Relaxed surfaces of CaLa2Bi2 (I4/mmm)

Miller indices refer to the conventional cell with roughly a = 4.7 Å, c = 31.0 Å. A slab's termination, or an adsorbate's site, needn't be the most stable one. Unless it was free, the lattice is the bulk crystal's, which may come from another functional.

A (112) slab (16 Bi, 8 Ca and 16 La atoms), relaxed in r2SCAN+rVV10:
40
Lattice="6.6912 0 0 0 15.828 0 0 0 27.7067" pbc="T T F"
Bi 0 1.772 7.898
La 3.346 2.248 8.124
Ca 1.652 14.754 8.536
Ca 5.039 14.754 8.536
Bi 3.346 5.349 8.586
La 0 5.162 8.832
Bi 0 8.404 9.182
La 3.346 8.459 9.517
La 0 11.435 10.034
Bi 3.346 12.07 9.983
Bi 3.346 0.944 11.105
La 0 1.555 11.238
La 3.346 4.471 11.875
Bi 0 4.634 11.976
Ca 1.689 14.07 12.108
Ca 5.002 14.07 12.108
Bi 3.346 7.656 12.597
La 0 7.86 12.558
La 3.346 10.757 13.215
Bi 0 11.381 13.357
Bi 0 0.204 14.35
La 3.346 0.828 14.492
La 0 3.725 15.149
Bi 3.346 3.929 15.11
Ca 1.689 13.343 15.598
Ca 5.002 13.343 15.598
Bi 0 6.951 15.731
La 3.346 7.114 15.832
La 0 10.03 16.469
Bi 3.346 10.641 16.602
La 0 0.15 17.673
Bi 3.346 15.343 17.724
La 3.346 3.126 18.189
Bi 0 3.181 18.524
La 0 6.423 18.875
Bi 3.346 6.236 19.121
Ca 1.652 12.659 19.17
Ca 5.039 12.659 19.17
La 3.346 9.337 19.583
Bi 0 9.813 19.808

A (001) slab (4 Bi, 2 Ca and 4 La atoms), relaxed in r2SCAN+rVV10 with the first 2 atoms held:
10
Lattice="4.7314 0 0 0 4.7314 0 0 0 28.1565" pbc="T T F"
Bi 2.366 2.366 13.291
La 0 0 13.967
La 0 0 7.844
Bi 2.366 2.366 8.459
Ca 2.366 0 10.844
Ca 0 2.366 10.844
La 2.366 2.366 17.012
Bi 0 0 17.087
La 0 0 20.264
Bi 2.366 2.366 20.357

A (110) slab (16 Bi, 8 Ca and 16 La atoms), relaxed in r2SCAN+rVV10 with the first 18 atoms held:
40
Lattice="6.6912 0 0 -3.3456 15.4704 0 0 0 29.0225" pbc="T T F"
Bi 0 2.397 12.838
La 3.346 3.074 12.838
La 0 6.028 12.838
Bi 3.346 6.209 12.838
Bi 0 9.262 12.838
La 3.346 9.443 12.838
La 0 12.397 12.838
Bi 3.346 13.073 12.838
Ca 1.673 0 14.511
Ca 5.018 0 14.511
Bi 3.346 2.397 16.184
La 0 3.074 16.184
La 3.346 6.028 16.184
Bi 0 6.209 16.184
Bi 3.346 9.262 16.184
La 0 9.443 16.184
La 3.346 12.397 16.184
Bi 0 13.073 16.184
Ca 2.198 0 7.784
Bi 3.326 2.528 9.442
Bi -0.002 6.179 9.393
Bi 3.343 9.291 9.393
Bi -0.02 12.942 9.442
La -0.003 3.063 9.632
La 3.343 12.407 9.632
La 3.339 6.062 9.678
La -0.007 9.409 9.678
Ca 5.012 0 10.744
Ca 1.71 0 11.143
Ca 5.056 0 17.879
Ca 1.666 0 18.278
La -0.007 6.062 19.345
La 3.339 9.409 19.345
La 3.343 3.063 19.391
La -0.003 12.407 19.391
Bi -0.02 2.528 19.581
Bi 3.343 6.179 19.629
Bi -0.002 9.291 19.629
Bi 3.326 12.942 19.581
Ca 5.543 0 21.239

A (312) slab (28 Bi, 14 Ca and 28 La atoms), relaxed in r2SCAN+rVV10:
70
Lattice="14.962 0 0 2.9924 15.5426 0 0 0 25.6033" pbc="T T F"
Ca 7.847 0.072 7.815
Bi 5.929 13.1 7.845
Ca 3.42 15.38 7.865
Bi 13.544 9.414 8.182
La 13.425 12.524 8.162
Bi 6.087 6.532 8.441
La 6.115 9.74 8.49
Bi 13.632 2.712 8.774
La 13.651 6.264 8.809
La 5.965 3.49 9.024
Ca 11.203 0.566 9.237
Ca 3.735 0.311 9.255
Bi 16.35 13.328 9.29
La 8.826 12.789 9.484
Bi 9.039 9.654 9.668
La 16.354 9.803 9.84
Bi 1.597 6.547 9.937
La 8.888 6.44 10.15
Bi 8.949 2.833 10.256
La 1.507 3.397 10.318
La 4.473 12.995 10.824
Bi 11.878 13.559 10.808
Ca 14.137 0.485 11.124
La 11.963 9.943 11.145
Ca 6.688 0.533 11.205
Bi 4.428 9.842 11.194
La 4.519 6.592 11.453
Bi 11.935 6.685 11.461
La 11.981 3.519 11.715
Bi 4.508 2.979 11.884
La 14.888 13.14 12.313
Bi 7.457 13.76 12.311
Bi 14.948 9.955 12.658
La 7.468 10.169 12.652
Ca 2.244 0.648 12.802
Ca 9.725 0.648 12.802
Bi 7.495 6.884 12.946
La 14.975 6.67 12.951
Bi 14.986 3.079 13.292
La 7.555 3.699 13.29
Bi 2.973 13.86 13.72
La 10.462 13.32 13.888
Bi 10.508 10.153 14.142
La 2.962 10.247 14.15
Ca 12.763 0.764 14.399
Bi 3.053 6.997 14.409
Ca 5.314 0.811 14.48
La 10.481 6.896 14.458
Bi 10.565 3.28 14.796
La 3.008 3.844 14.779
La 5.974 13.442 15.285
Bi 13.494 14.006 15.347
La 13.555 10.399 15.453
Bi 5.884 10.292 15.666
La 6.089 7.036 15.763
Bi 13.404 7.185 15.936
La 13.617 4.05 16.119
Ca 0.754 0.985 16.348
Bi 6.093 3.511 16.313
Ca 8.247 0.73 16.366
La 16.478 13.349 16.579
La 8.792 10.575 16.794
Bi 8.811 14.126 16.829
La 1.366 7.099 17.113
Bi 16.356 10.307 17.163
La 9.018 4.315 17.442
Bi 8.899 7.425 17.421
Ca 4.061 1.458 17.739
Ca 11.604 1.224 17.789
Bi 1.552 3.739 17.758

A (001) slab (4 Bi, 2 Ca and 4 La atoms), relaxed in r2SCAN+rVV10:
10
Lattice="4.7314 0 0 0 4.7314 0 0 0 28.0577" pbc="T T F"
Bi 0 0 7.756
La 2.366 2.366 8.202
La 0 0 10.964
Bi 2.366 2.366 11.64
Ca 2.366 0 14.029
Ca 0 2.366 14.029
Bi 2.366 2.366 16.417
La 0 0 17.094
La 2.366 2.366 19.856
Bi 0 0 20.302

A (217) slab (24 Bi, 12 Ca and 24 La atoms), relaxed in r2SCAN+rVV10 with the first 25 atoms held:
60
Lattice="10.5798 0 0 1.058 17.1517 0 0 0 28.254" pbc="T T F"
La 10.58 13.085 11.958
Bi 1.058 5.36 12.138
Ca 3.174 2.741 12.218
Bi 5.29 0.122 12.299
La 7.406 9.548 12.479
La 4.232 6.427 12.8
Bi 3.174 13.379 12.991
Ca 6.348 3.198 13.173
Bi 10.58 10.168 13.355
La 9.522 17.12 13.546
La 6.348 13.999 13.867
Bi 7.406 6.274 14.046
Ca 9.522 3.655 14.127
Bi 1.058 1.035 14.208
La 3.174 10.462 14.387
La 10.58 7.341 14.708
Bi 9.522 14.292 14.899
Ca 2.116 4.111 15.081
Bi 6.348 11.082 15.263
La 4.232 0.882 15.454
La 2.116 14.913 15.775
Ca 5.29 4.568 16.036
Bi 3.174 7.187 15.955
Bi 7.406 1.949 16.116
La 9.522 11.375 16.296
La 1.229 14.641 8.179
La 8.735 11.243 8.548
Bi 4.308 15.216 8.603
Ca 3.897 1.298 9.117
Bi 1.22 11.6 9.06
Bi 8.632 8.343 9.559
La 7.361 15.388 9.785
Ca 7.334 1.821 9.976
La 4.188 12.233 10.244
Bi 5.295 4.264 10.316
Bi 10.516 16.319 10.524
La 1.088 8.736 10.744
Ca 10.704 2.271 10.845
La 8.343 5.531 10.95
Bi 7.38 12.509 11.107
Bi 4.267 9.224 11.404
La 3.148 16.241 11.624
La 6.38 8.232 16.651
Bi 5.263 15.232 16.847
Ca 8.39 4.963 17.152
Bi 2.156 11.934 17.164
La 0.131 1.784 17.316
La 8.443 15.797 17.48
Bi 9.569 8.196 17.727
Bi 3.152 3.056 17.94
La 5.344 12.226 18.018
Ca 1.065 5.49 18.293
La 2.188 9.063 18.528
Bi 11.496 16.132 18.677
Ca 4.502 5.934 19.131
Bi 8.294 13.019 19.17
Bi 5.335 9.134 19.709
La 11.367 13.249 19.703
La 8.379 10.04 20.086
Ca 8.135 6.533 20.256

A (116) slab (16 Bi, 8 Ca and 16 La atoms), relaxed in r2SCAN+rVV10:
40
Lattice="6.6912 0 0 0 18.441 0 0 0 28.0119" pbc="T T F"
Bi 0 2.393 7.827
La 3.346 2.586 8.311
Ca 1.653 8.56 9.421
Ca 5.039 8.56 9.421
La 0 4.959 9.655
Bi 3.346 5.597 9.831
Bi 0 11.424 9.794
La 3.346 11.784 10.17
Bi 3.346 0.444 10.6
La 0 0.943 10.796
Bi 3.346 14.465 11.714
La 0 14.192 11.864
La 3.346 3.158 12.385
Ca 1.687 6.666 12.521
Ca 5.004 6.666 12.521
Bi 3.346 9.562 12.537
Bi 0 3.726 12.76
La 0 10.072 12.859
Bi 0 17.148 13.286
La 3.346 17.23 13.45
La 3.346 12.6 14.562
Bi 0 12.682 14.726
La 0 1.318 15.153
Bi 0 7.663 15.252
Bi 3.346 1.828 15.475
Ca 1.687 4.723 15.491
Ca 5.004 4.723 15.491
La 3.346 8.231 15.627
La 0 15.638 16.148
Bi 3.346 15.366 16.298
La 0 10.446 17.216
Bi 3.346 10.945 17.412
La 3.346 18.046 17.842
Bi 3.346 5.792 18.181
Bi 0 18.406 18.218
La 0 6.431 18.357
Ca 1.653 2.829 18.591
Ca 5.039 2.829 18.591
La 3.346 8.803 19.7
Bi 0 8.996 20.185

A (325) slab (32 Bi, 16 Ca and 32 La atoms), relaxed in r2SCAN+rVV10 with the first 35 atoms held:
80
Lattice="15.828 0 0 0.7072 17.0447 0 0 0 27.2019" pbc="T T F"
La 5.891 16.173 11.642
La 2.297 2.531 11.671
La 12.117 9.348 11.68
La 9.23 12.751 11.709
Ca 15.474 14.462 11.675
Bi 1.636 5.842 12.173
Ca 14.767 0.701 12.317
Bi 5.361 2.404 12.322
Bi 9.052 16.042 12.313
Bi 12.778 12.604 12.462
La 5.184 5.695 12.926
La 8.522 2.273 12.992
Ca 14.767 3.984 12.959
La 2.297 9.098 12.955
La 12.117 15.915 12.963
Bi 1.636 12.409 13.456
Bi 8.345 5.564 13.597
Ca 14.767 7.268 13.601
Bi 5.361 8.971 13.605
Bi 12.071 2.126 13.746
La 11.41 5.437 14.247
Ca 14.767 10.551 14.243
La 5.184 12.262 14.209
La 2.297 15.665 14.239
La 8.522 8.84 14.276
Bi 0.929 1.932 14.74
Bi 8.345 12.131 14.88
Ca 14.767 13.835 14.885
Bi 5.361 15.538 14.889
Bi 12.071 8.693 15.029
Ca 14.06 0.073 15.527
La 4.477 1.784 15.493
La 1.59 5.188 15.522
La 11.41 12.004 15.531
La 8.522 15.407 15.56
La 3.21 0.085 8.149
Bi 2.463 3.151 8.365
Bi 6.941 16.942 8.463
Ca 15.417 0.903 8.882
La 5.894 3.106 9.29
Ca 15.477 4.476 9.339
La 2.94 6.416 9.262
La 9.984 17.013 9.419
Bi 9.125 3.104 9.698
Bi 6.05 6.387 9.7
Bi 2.443 9.712 9.663
Bi 13.415 16.592 9.947
Ca 15.448 7.892 10.064
La 12.164 2.793 10.546
La 5.85 9.59 10.531
La 2.967 12.887 10.535
La 9.171 6.25 10.607
Ca 15.407 11.212 10.603
Bi 9.084 9.554 10.908
Bi 2.434 16.27 10.911
Bi 6.066 12.876 10.965
Bi 12.793 6.066 11.103
Bi 0.914 8.473 16.1
Bi 7.626 1.657 16.231
Bi 4.618 4.988 16.3
Bi 12.025 15.29 16.29
Ca 14.075 3.253 16.623
La 4.532 8.297 16.595
La 10.737 1.615 16.719
La 7.848 4.938 16.673
La 1.537 11.76 16.672
Ca 14.076 6.576 17.13
Bi 0.878 15.034 17.354
Bi 11.243 4.818 17.538
Bi 7.653 8.155 17.497
Bi 4.583 11.441 17.52
Ca 14.073 9.934 17.807
La 4.5 14.576 17.799
La 10.759 8.107 17.939
La 7.826 11.443 17.924
Ca 14.062 13.33 18.408
Bi 7.548 14.644 18.734
Bi 11.246 11.355 18.813
Ca 14.207 16.838 18.96
La 10.631 14.505 19.111

A (213) slab (20 Bi, 10 Ca and 20 La atoms), relaxed in r2SCAN+rVV10 with the first 21 atoms held:
50
Lattice="10.5798 0 0 -1.058 15.7926 0 0 0 26.8412" pbc="T T F"
Ca 7.406 0.851 11.348
La 8.464 10.526 11.523
Bi 5.29 3.411 11.902
La 1.058 13.632 11.966
Bi 8.464 7.358 12.173
Ca 0 1.063 12.384
Bi 1.058 10.561 12.596
La 8.464 4.287 12.803
Bi 4.232 14.507 12.866
La 1.058 7.393 13.246
Ca 3.174 1.276 13.421
La 4.232 10.951 13.596
Bi 1.058 3.837 13.975
La 7.406 14.058 14.038
Bi 4.232 7.783 14.246
Ca 6.348 1.488 14.457
Bi 7.406 10.986 14.668
La 4.232 4.712 14.876
Bi 0 14.933 14.939
La 7.406 7.818 15.318
Ca 9.522 1.701 15.493
Ca 8.133 0.344 7.972
La 9.62 12.724 8.102
Bi 9.647 9.633 8.459
Bi 2.081 13.534 8.767
Ca 0.981 0.42 8.956
La 9.791 6.587 9.392
La 2.124 10.109 9.646
Bi 9.563 2.938 9.79
Ca 4.343 0.662 9.87
Bi 2.275 6.868 10.033
La 5.205 13.247 9.976
Bi 5.309 10.142 10.481
Bi 8.436 14.039 10.816
La 2.092 3.81 10.876
La 5.247 7.023 11.355
La 0.034 11.306 15.492
Bi 7.452 4.349 16.03
La 3.185 14.525 15.956
Bi -0.023 8.181 16.37
La 0.122 5.091 16.813
Bi 3.007 11.468 16.789
Bi 6.281 15.29 16.949
Ca 2.155 1.866 16.982
La 3.164 8.234 17.179
La 6.068 11.827 17.434
Ca 5.652 2.096 17.828
Bi 3.218 4.775 18.096
Bi 6.214 8.789 18.394
La 6.176 5.755 18.664

A (325) slab (32 Bi, 16 Ca and 32 La atoms), relaxed in r2SCAN+rVV10 with the first 30 atoms held:
80
Lattice="15.828 0 0 0.7072 17.0447 0 0 0 26.7294" pbc="T T F"
Bi 0.929 1.932 11.671
Bi 8.345 12.131 11.811
Ca 14.767 13.835 11.816
Bi 5.361 15.538 11.82
Bi 12.071 8.693 11.96
La 4.477 1.784 12.424
Ca 14.06 0.073 12.458
La 1.59 5.188 12.453
La 11.41 12.004 12.462
La 8.522 15.407 12.491
Bi 0.929 8.498 12.955
Bi 7.638 1.653 13.095
Ca 14.06 3.357 13.099
Bi 4.654 5.06 13.104
Bi 12.071 15.26 13.244
La 10.702 1.526 13.746
Ca 14.06 6.64 13.741
La 4.477 8.351 13.708
La 1.59 11.755 13.737
La 7.815 4.929 13.775
Bi 0.929 15.065 14.239
Bi 7.638 8.22 14.379
Ca 14.06 9.924 14.383
Bi 4.654 11.627 14.387
Bi 11.363 4.782 14.528
La 0.883 1.277 15.021
La 10.702 8.093 15.029
Ca 14.06 13.207 15.025
La 4.477 14.918 14.992
La 7.815 11.496 15.058
Bi 2.473 16.361 7.927
Ca 15.907 13.951 8.412
La 2.212 2.528 8.75
La 5.839 16.47 8.817
Ca 14.85 0.563 8.966
Bi 5.343 2.566 9.214
Bi 1.72 5.827 9.178
Bi 8.982 16.229 9.236
Bi 12.97 12.824 9.407
Ca 14.71 3.991 9.557
La 5.163 5.732 10.043
La 2.243 9.011 10.043
La 12.014 15.84 9.996
La 8.49 2.326 10.106
Ca 14.722 7.292 10.189
Bi 8.395 5.639 10.46
Bi 5.351 9.014 10.47
Bi 1.807 12.326 10.48
Bi 12.082 2.106 10.603
Ca 14.72 10.653 10.814
La 2.269 15.653 11.172
La 11.43 5.422 11.303
La 5.173 12.201 11.327
La 8.468 8.837 11.373
Bi 0.218 4.589 15.608
Bi 3.921 1.173 15.739
Bi 7.639 14.855 15.656
Bi 11.366 11.386 15.761
Ca 13.952 16.473 16.039
La 3.827 4.465 16.114
La 7.131 1.119 16.171
La 0.856 7.897 16.189
La 10.714 14.734 16.257
Ca 13.441 2.663 16.723
Bi 16.073 11.182 16.854
Bi 10.491 0.932 17.05
Bi 6.953 4.284 17.018
Bi 3.887 7.646 17.023
Ca 13.362 6.089 17.271
La 10.068 4.218 17.448
La 7.108 7.541 17.43
La 3.758 10.946 17.351
La 0.959 14.352 17.408
Ca 13.44 9.504 18.003
Bi 3.931 14.129 18.243
Bi 10.552 7.451 18.306
Bi 6.871 10.702 18.321
La 10.011 10.622 18.587
Ca 13.017 13.102 18.602
La 6.998 13.813 18.577

A (1 0 11) slab (40 Bi, 20 Ca and 40 La atoms), relaxed in r2SCAN+rVV10:
100
Lattice="4.7314 0 0 0 60.5481 0 0 0 27.7291" pbc="T T F"
Ca 0 2.815 7.278
Bi 2.366 57.218 8.165
Ca 2.366 0.102 8.291
Bi 0 26.993 8.27
Ca 0 30.78 8.57
La 0 43.243 8.622
La 2.366 13.025 8.748
Bi 0 48.865 8.687
Bi 2.366 18.567 8.807
La 0 54.994 8.797
La 2.366 24.786 8.893
La 0 5.819 9.298
La 2.366 35.794 9.284
Bi 2.366 41.289 9.334
Bi 0 11.076 9.488
Bi 2.366 3.509 9.709
Ca 2.366 28.433 9.918
Ca 0 58.611 9.877
Bi 0 33.744 9.98
La 2.366 47.239 10.105
La 0 16.955 10.236
Bi 2.366 53.291 10.58
Bi 0 23.044 10.675
La 0 39.419 10.753
La 2.366 9.253 10.95
Bi 0 45.068 11.1
La 0 50.79 11.062
La 0 1.66 11.221
La 2.366 20.534 11.151
Bi 2.366 14.794 11.26
Ca 2.366 56.557 11.336
Ca 0 26.342 11.431
La 2.366 31.911 11.475
Bi 2.366 37.464 11.913
Bi 0 7.278 12.033
Bi 2.366 59.87 12.032
Bi 0 29.607 12.225
La 2.366 43.13 12.4
La 0 12.885 12.592
Ca 0 54.447 12.636
Ca 2.366 24.2 12.724
La 2.366 5.116 12.843
La 0 35.41 13.005
Bi 2.366 49.088 13.003
Bi 0 18.825 13.111
Bi 0 41.089 13.469
Bi 2.366 10.87 13.688
La 0 46.638 13.82
Ca 2.366 52.401 13.822
La 0 58.171 13.777
Ca 0 22.153 13.907
La 2.366 27.917 13.909
Bi 0 3.136 14.041
La 2.366 16.383 13.952
Bi 2.366 33.465 14.26
Bi 2.366 55.73 14.618
Bi 0 25.466 14.726
La 2.366 39.144 14.724
La 0 8.89 14.886
Ca 0 50.354 15.005
La 2.366 1.121 15.137
Ca 2.366 20.107 15.094
La 0 31.425 15.329
Bi 2.366 44.947 15.505
Bi 2.366 6.728 15.696
Bi 0 14.684 15.697
Bi 0 37.09 15.816
La 0 42.643 16.254
Ca 2.366 48.213 16.298
Ca 0 17.998 16.393
La 2.366 12.346 16.508
Bi 0 59.76 16.469
Bi 2.366 29.487 16.63
La 0 54.021 16.578
La 2.366 23.764 16.667
La 0 4.753 16.779
La 2.366 35.135 16.976
Bi 0 21.263 17.149
Bi 2.366 51.511 17.054
La 2.366 57.6 17.493
La 0 27.315 17.624
Bi 2.366 40.81 17.749
Ca 0 46.121 17.811
Ca 2.366 15.943 17.852
Bi 0 10.497 18.02
Bi 2.366 2.93 18.241
La 2.366 8.187 18.431
Bi 0 33.265 18.395
La 0 38.76 18.445
La 0 49.768 18.836
La 2.366 19.56 18.932
Bi 0 55.988 18.922
La 0 0.981 18.981
Bi 2.366 25.69 19.042
La 2.366 31.311 19.107
Ca 2.366 43.774 19.159
Ca 0 13.905 19.438
Bi 2.366 47.561 19.459
Bi 0 17.336 19.564
Ca 2.366 11.192 20.451

A (211) slab (40 Bi, 20 Ca and 40 La atoms), relaxed in r2SCAN+rVV10:
100
Lattice="15.828 0 0 -4.243 20.7297 0 0 0 26.1951" pbc="T T F"
Ca 15.342 1.662 7.471
Bi 8.286 4.821 8.205
La 11.312 5.542 8.247
Bi 6.257 15.202 8.238
La 9.287 15.864 8.219
Ca 13.808 8.699 8.316
Bi 1.79 3.512 8.716
Ca 11.865 18.843 8.675
La 5.234 4.059 8.801
Bi -0.109 13.886 8.757
La 3.176 14.441 8.779
Bi 12.686 2.668 8.971
Bi 10.486 12.983 8.954
Ca -0.841 5.37 9.402
Ca -2.863 15.549 9.373
Bi 6.047 1.101 9.5
La 9.207 1.918 9.481
Bi 3.992 11.476 9.511
La 7.133 12.275 9.487
La 2.953 0.667 10.003
La 0.924 11.016 9.966
La 10.658 9.815 10.133
La 8.613 20.221 10.127
Bi 5.532 19.5 10.248
Bi 7.619 9.102 10.253
Ca -2.478 12.374 10.322
Bi 0.962 7.766 10.792
La 4.483 8.51 10.766
Bi -1.241 18.154 10.821
La 2.367 18.888 10.752
Ca -0.385 2.212 10.885
Bi 12.033 6.841 11.109
Bi 9.944 17.236 11.113
La 8.496 6.081 11.349
La 6.392 16.47 11.343
Bi 5.314 5.431 11.668
Bi 3.207 15.803 11.66
La 0.112 15.121 11.837
La 2.221 4.785 11.875
Ca -1.754 9.351 11.896
La 10.105 13.968 12.142
La 12.166 3.647 12.195
Ca -3.907 19.818 12.208
Bi 9.059 2.956 12.47
Bi 6.984 13.341 12.476
La 5.85 2.277 12.757
La 3.779 12.646 12.769
Bi 0.273 11.89 13.011
Bi 2.334 1.583 13.065
Ca -1.061 6.262 13.098
Bi 11.372 10.941 13.13
Ca -3.182 16.627 13.098
Bi 13.434 0.635 13.184
La 7.857 10.248 13.438
La 5.685 20.609 13.426
Bi 4.647 9.569 13.725
Bi 2.48 19.913 13.719
La 1.541 8.877 14
Ca -2.457 13.436 13.987
La -0.641 19.287 14.053
Ca -0.368 3.174 14.299
La 11.486 7.74 14.32
La 9.351 18.133 14.358
Bi 8.392 7.093 14.528
Bi 6.256 17.451 14.535
La 5.211 6.444 14.847
La 3.072 16.785 14.852
Bi 1.674 5.684 15.086
Bi -0.48 16.018 15.082
Ca -1.737 10.313 15.31
La 9.224 4.015 15.429
Bi 12.745 4.758 15.403
La 7.097 14.366 15.443
Bi 10.704 15.1 15.374
Ca 0.356 0.15 15.873
Bi 6.087 3.423 15.942
Bi 3.931 13.755 15.948
La 3.048 2.71 16.062
La 0.851 13.033 16.069
La 12.782 1.509 16.229
La 10.754 11.858 16.193
La 6.574 0.249 16.708
Bi 9.715 1.049 16.684
La 4.5 10.607 16.714
Bi 7.66 11.424 16.695
Ca -1.28 7.155 16.793
Ca -3.501 17.705 16.822
Bi 1.021 9.856 17.225
Bi -1.023 20.272 17.241
La 8.472 8.466 17.394
La 6.287 18.814 17.416
Bi 9.572 19.368 17.438
Bi 11.917 9.013 17.479
Ca -2.401 14.411 17.52
Ca -0.101 3.826 17.879
La 2.395 6.982 17.948
Bi 5.421 7.704 17.99
La 0.176 17.391 17.976
Bi 3.206 18.053 17.957
Ca -1.636 10.862 18.724

A (211) slab (20 Bi, 10 Ca and 20 La atoms), relaxed in r2SCAN+rVV10 with the first 18 atoms held:
50
Lattice="10.5798 0 0 3.1739 15.5066 0 0 0 25.9854" pbc="T T F"
Bi 6.348 13.187 11.15
La 6.348 9.565 11.398
Bi 6.348 6.339 11.618
La 6.348 3.211 11.832
Ca 1.058 0.144 12.042
La 9.522 12.584 12.252
Bi 9.522 9.457 12.466
La 9.522 6.23 12.686
Bi 9.522 2.608 12.934
Ca 4.232 0.217 13.098
Bi 12.696 13.331 13.261
La 2.116 9.71 13.509
Bi 2.116 6.483 13.729
La 2.116 3.355 13.943
Ca 7.406 0.289 14.153
La 5.29 12.729 14.363
Bi 5.29 9.601 14.577
La 5.29 6.374 14.797
Ca 12.002 15.355 7.43
Bi 7.547 9.123 8.236
La 7.471 12.223 8.266
Ca 5.094 15.373 8.5
Bi 7.525 2.475 8.68
La 7.682 5.972 8.755
Bi 10.568 12.951 9.013
Bi 10.744 6.171 9.446
Ca 5.297 0.217 9.489
La 10.594 9.427 9.487
La 10.568 3.044 9.892
La 3.127 12.484 10.18
Bi 3.199 9.344 10.302
Bi 3.156 2.445 10.752
La 3.137 6.138 10.758
Ca 8.426 0.078 10.85
Bi 5.326 2.789 15.032
La 8.502 9.838 15.431
Bi 8.49 13.48 15.409
Ca 10.563 0.364 15.72
La 8.552 3.518 15.941
Bi 8.439 6.641 15.882
La 11.674 12.85 16.269
La 11.626 6.506 16.714
Bi 11.483 9.747 16.741
Ca 3.194 0.108 16.831
Bi 1.083 3.061 17.138
Bi 4.126 13.298 17.43
La 3.98 9.951 17.461
Ca 6.732 0.625 17.695
La 4.121 3.687 17.903
Bi 4.105 6.783 17.941

A (215) slab (24 Bi, 12 Ca and 24 La atoms), relaxed in r2SCAN+rVV10 with the first 25 atoms held:
60
Lattice="10.5798 0 0 -5.2899 16.3498 0 0 0 27.7568" pbc="T T F"
La 2.116 13.727 11.824
La 0 0.515 11.87
Ca 8.464 3.765 11.876
La 6.348 7.016 11.883
La -1.058 10.153 11.928
Bi 3.174 1.497 12.652
Ca 1.058 4.108 12.877
Bi 2.116 10.667 12.871
Bi 5.29 13.898 12.884
Bi -1.058 6.718 13.103
La -2.116 14.412 13.826
La 6.348 1.199 13.872
Ca 4.232 4.45 13.878
La 2.116 7.701 13.885
La 5.29 10.838 13.93
Bi 9.522 2.182 14.654
Ca 7.406 4.792 14.879
Bi -2.116 11.352 14.873
Bi 1.058 14.583 14.886
Bi 5.29 7.403 15.105
La 4.232 15.096 15.829
La 2.116 1.884 15.874
Ca 0 5.135 15.881
La -2.116 8.385 15.887
La 1.058 11.522 15.932
Ca 6.04 2.423 7.577
La 0.275 12.274 8.204
La 3.225 15.573 8.161
Ca 9.446 2.698 8.588
Bi -4.26 16.346 8.718
Bi 3.332 12.483 8.79
Bi 0.14 9.28 8.899
Bi 7.448 5.158 9.136
Ca 2.217 3.04 9.463
La -0.119 6.33 9.935
La -1.088 16.26 9.89
La 6.301 13.078 10.01
La 3.185 9.49 10.126
Bi 7.39 0.767 10.742
Ca 5.304 3.491 10.779
Bi 6.369 9.958 10.822
Bi -1.088 13.245 10.889
Bi 3.131 6.019 11.066
Bi 5.315 2.907 16.693
Bi 4.268 11.984 16.848
Bi -3.203 15.282 16.919
Bi 1.087 8.158 17.015
Ca 3.12 5.413 17.278
La -0.024 15.788 17.618
La -3.126 12.17 17.737
La 8.538 2.536 17.8
La 4.291 8.986 17.887
Ca 6.433 5.884 18.278
Bi 0.936 3.541 18.531
Bi 3.024 15.943 18.855
Bi -0.176 12.826 18.952
Ca -0.659 6.166 19.131
Bi 7.505 8.895 19.075
La -0.032 9.793 19.55
La 2.902 12.954 19.537

A (1 0 11) slab (20 Bi, 10 Ca and 20 La atoms), relaxed in r2SCAN+rVV10 with the first 18 atoms held:
50
Lattice="4.7314 0 0 -2.3657 30.274 0 0 0 27.3835" pbc="T T F"
La 0 1.571 11.671
Bi 0 7.24 11.948
La 0 12.959 12.31
Bi 0 29.466 12.298
Ca 2.366 24.174 12.656
La 2.366 5.114 13.001
Bi 0 18.882 13.013
Bi 2.366 10.833 13.363
La 2.366 16.502 13.64
Ca 0 22.14 13.865
La 2.366 27.778 14.089
Bi 0 3.173 14.366
La 0 8.892 14.728
Bi 0 25.399 14.716
Ca 2.366 20.107 15.073
La 2.366 1.047 15.419
Bi 0 14.815 15.431
Bi 2.366 6.766 15.781
Ca 0 2.563 7.508
Bi 0 26.99 8.338
La 2.366 12.925 8.549
Ca 2.366 0.073 8.723
Bi 2.366 18.719 8.669
La 2.366 24.752 8.871
Bi 0 10.992 9.283
La 0 5.576 9.354
Bi 2.366 3.327 9.994
La 0 17.058 10.033
Ca 2.366 28.292 10.124
Bi 0 23.041 10.63
La 2.366 9.131 10.709
Bi 2.366 14.848 10.955
La 2.366 20.57 11.1
Ca 0 26.267 11.482
La 2.366 12.441 16.126
Ca 0 17.973 16.277
La 2.366 23.696 16.639
Bi 2.366 29.436 16.767
La 0 4.887 17.022
Bi 0 21.219 17.106
Bi 0 10.631 17.675
Ca 2.366 15.893 17.696
La 0 27.223 17.685
La 2.366 8.563 18.349
Bi 2.366 3.016 18.444
La 2.366 19.472 18.87
Ca 0 13.598 19.063
Bi 2.366 25.567 19.055
La 0 1.084 19.169
Bi 0 17.244 19.429

A (105) slab (12 Bi, 6 Ca and 12 La atoms), relaxed in r2SCAN+rVV10 with the first 15 atoms held:
30
Lattice="4.7314 0 0 -2.3657 19.4743 0 0 0 27.111" pbc="T T F"
La 0 14.204 11.579
La 2.366 2.663 11.689
Ca 2.366 6.542 11.676
La 2.366 10.421 11.664
La 2.366 18.354 11.774
Bi 0 8.446 13.132
Bi 0 16.773 13.543
Ca 0 5.105 13.556
Bi 2.366 12.911 13.568
Bi 0 1.764 13.979
La 0 11.33 15.337
Ca 2.366 3.668 15.435
La 2.366 7.547 15.422
La 0 19.264 15.447
La 2.366 15.48 15.532
La 2.366 13.071 8.075
La 0 16.979 8.184
Bi 0 11.435 9.5
Ca 0 8.036 9.551
Bi 2.366 0.1 9.8
Bi 2.366 15.686 9.839
Bi 0 4.752 10.402
Bi 0 5.495 16.699
Bi 0 13.949 17.197
Bi 2.366 10.106 17.306
Ca 0 2.4 17.568
Bi 2.366 18.22 17.67
La 2.366 12.7 18.935
La 0 16.332 19.183
Ca 2.366 0.393 19.542
